Relaxed structures from a DFT study of Sn on In's site at the I2 stacking fault on (0001) in InN (P63mc)

They can include metastable forms and reference structures, such as a clean host or a free molecule. Learned potentials proposed many of the starting structures, and made any amorphous part.

A guest at one site (In95N96Sn, charge +1), relaxed in r2SCAN:
192
Lattice="10.6427 -6.1446 0 0 12.2892 0 -1.7738 -1.0241 22.9259" pbc="T T T"
N 5.322 -3.072 2.146
N 8.872 -3.073 2.145
N 0 0.001 2.069
N 3.545 -0.001 2.145
N 7.095 0.001 2.142
N 1.771 3.072 2.145
N 5.321 3.073 2.146
N 8.869 3.077 2.145
N 0 6.146 2.146
N 3.548 6.146 2.142
N 7.098 6.144 2.145
N 1.774 9.221 2.145
In 8.856 -5.112 2.846
In 7.094 -2.045 2.847
In 1.787 1.033 2.846
In 5.324 1.025 2.847
In 8.868 1.023 2.847
In 3.549 4.099 2.847
In 1.775 7.167 2.847
In 5.319 7.17 2.847
In 0 10.227 2.846
In 3.551 -2.05 2.852
In 0 4.102 2.852
In 7.091 4.095 2.852
N 8.876 -5.124 4.999
N 3.548 -2.047 5.012
N 7.097 -2.048 5.009
N 1.767 1.021 4.999
N 5.32 1.024 5.009
N 8.869 1.027 5.009
N 0 4.098 5.012
N 3.546 4.097 5.009
N 7.095 4.097 5.012
N 1.774 7.171 5.009
N 5.323 7.169 5.009
N 0 10.25 4.999
In 5.323 -3.072 5.712
In 8.87 -3.072 5.71
In 0 0.001 5.722
In 3.547 0.001 5.71
In 7.095 0.001 5.711
In 1.773 3.073 5.71
In 5.32 3.073 5.712
In 8.869 3.074 5.71
In 0 6.147 5.712
In 3.548 6.146 5.711
In 7.096 6.145 5.71
In 1.774 9.219 5.71
N 5.321 -3.071 7.875
N 8.869 -3.073 7.873
N 0 0.001 7.88
N 3.546 0.002 7.873
N 7.095 0.001 7.875
N 1.774 3.071 7.873
N 5.322 3.074 7.875
N 8.871 3.074 7.873
N 0 6.145 7.875
N 3.548 6.146 7.875
N 7.097 6.147 7.873
N 1.772 9.219 7.873
In 8.868 -5.119 8.58
In 3.547 -2.047 8.575
In 7.095 -2.047 8.575
In 1.775 1.026 8.58
In 5.321 1.025 8.575
In 8.869 1.025 8.576
In 0 4.097 8.575
In 3.548 4.097 8.575
In 7.096 4.098 8.575
In 1.774 7.17 8.575
In 5.322 7.17 8.576
In 0 10.241 8.58
N 3.547 -2.047 10.747
N 7.095 -2.047 10.748
N 5.321 1.025 10.748
N 8.869 1.025 10.748
N 0 4.097 10.747
N 3.547 4.097 10.748
N 7.096 4.098 10.747
N 1.774 7.17 10.748
N 5.321 7.17 10.748
N 8.869 -5.12 10.751
N 1.774 1.025 10.751
N 0 10.242 10.751
In 7.094 -4.095 11.452
In 1.774 -1.023 11.453
In 5.321 -1.023 11.45
In 8.869 -1.023 11.451
In 0 2.05 11.453
In 3.548 2.05 11.453
In 7.095 2.049 11.45
In 1.773 5.122 11.45
In 5.321 5.121 11.45
In 8.868 5.121 11.454
In 0 8.193 11.452
In 3.547 8.194 11.451
N 7.095 -4.095 13.627
N 1.773 -1.024 13.628
N 5.321 -1.023 13.626
N 8.868 -1.024 13.627
N -0.001 2.049 13.628
N 3.548 2.049 13.628
N 7.094 2.049 13.626
N 1.773 5.121 13.626
N 5.321 5.121 13.626
N 8.868 5.121 13.63
N 0 8.193 13.627
N 3.547 8.194 13.627
In 5.321 -3.071 14.322
In 8.868 -3.072 14.323
In 0 0.001 14.322
In 3.547 0.001 14.322
In 7.094 0.001 14.321
In 1.773 3.073 14.322
In 5.321 3.073 14.323
In 8.868 3.072 14.322
In 0 6.145 14.322
In 3.547 6.145 14.321
In 7.093 6.146 14.322
In 1.773 9.218 14.323
N 5.322 -3.072 16.494
N 8.868 -3.072 16.497
N 0 0.001 16.496
N 3.546 0 16.495
N 7.094 0.002 16.494
N 1.772 3.073 16.495
N 5.322 3.074 16.496
N 8.868 3.072 16.496
N 0 6.146 16.494
N 3.548 6.144 16.494
N 7.093 6.146 16.496
N 1.772 9.218 16.497
In 7.094 -4.095 17.181
In 1.774 -1.023 17.181
In 5.321 -1.023 17.18
In 8.868 -1.022 17.178
In 0 2.05 17.181
In 3.546 2.049 17.178
In 7.094 2.048 17.181
In 1.773 5.121 17.18
In 5.32 5.121 17.181
In 8.868 5.121 17.17
In 0 8.193 17.181
In 3.548 8.193 17.178
N 7.095 -4.1 19.36
N 1.77 -1.021 19.36
N 5.321 -1.023 19.354
N 8.869 -1.024 19.351
N 0 2.045 19.36
N 3.548 2.049 19.351
N 7.098 2.051 19.36
N 1.773 5.121 19.354
N 5.325 5.123 19.36
N 8.869 5.121 19.351
N -0.004 8.196 19.36
N 3.547 8.194 19.351
In 5.319 -3.071 20.037
In 8.868 -3.068 20.038
In -0.003 -0.001 20.023
In 3.549 0.003 20.038
In 7.096 -0.001 20.038
In 1.776 3.073 20.037
In 5.318 3.072 20.038
In 8.869 3.077 20.023
In -0.001 6.143 20.038
In 3.546 6.147 20.038
In 7.098 6.144 20.023
In 1.776 9.216 20.038
N 5.329 -3.08 22.21
N 8.869 -3.07 22.208
N -0.063 -0.035 22.234
N 3.536 -0.001 22.21
N 7.099 0.012 22.21
N 1.766 3.064 22.21
N 5.32 3.072 22.209
N 8.869 3.146 22.234
N 3.559 6.143 22.21
N 7.158 6.109 22.234
N -0.004 6.156 22.21
N 1.775 9.217 22.209
Sn 8.869 -7.168 22.905
In 3.551 -4.097 22.909
In 7.102 -4.082 22.912
In 1.782 -1.036 22.912
In 5.321 -1.023 22.903
In 8.869 -1.019 22.909
In 3.544 2.047 22.909
In 7.079 2.048 22.912
In -0.007 2.063 22.912
In 1.774 5.121 22.903
In 5.313 5.108 22.912
In 0.015 8.193 22.912
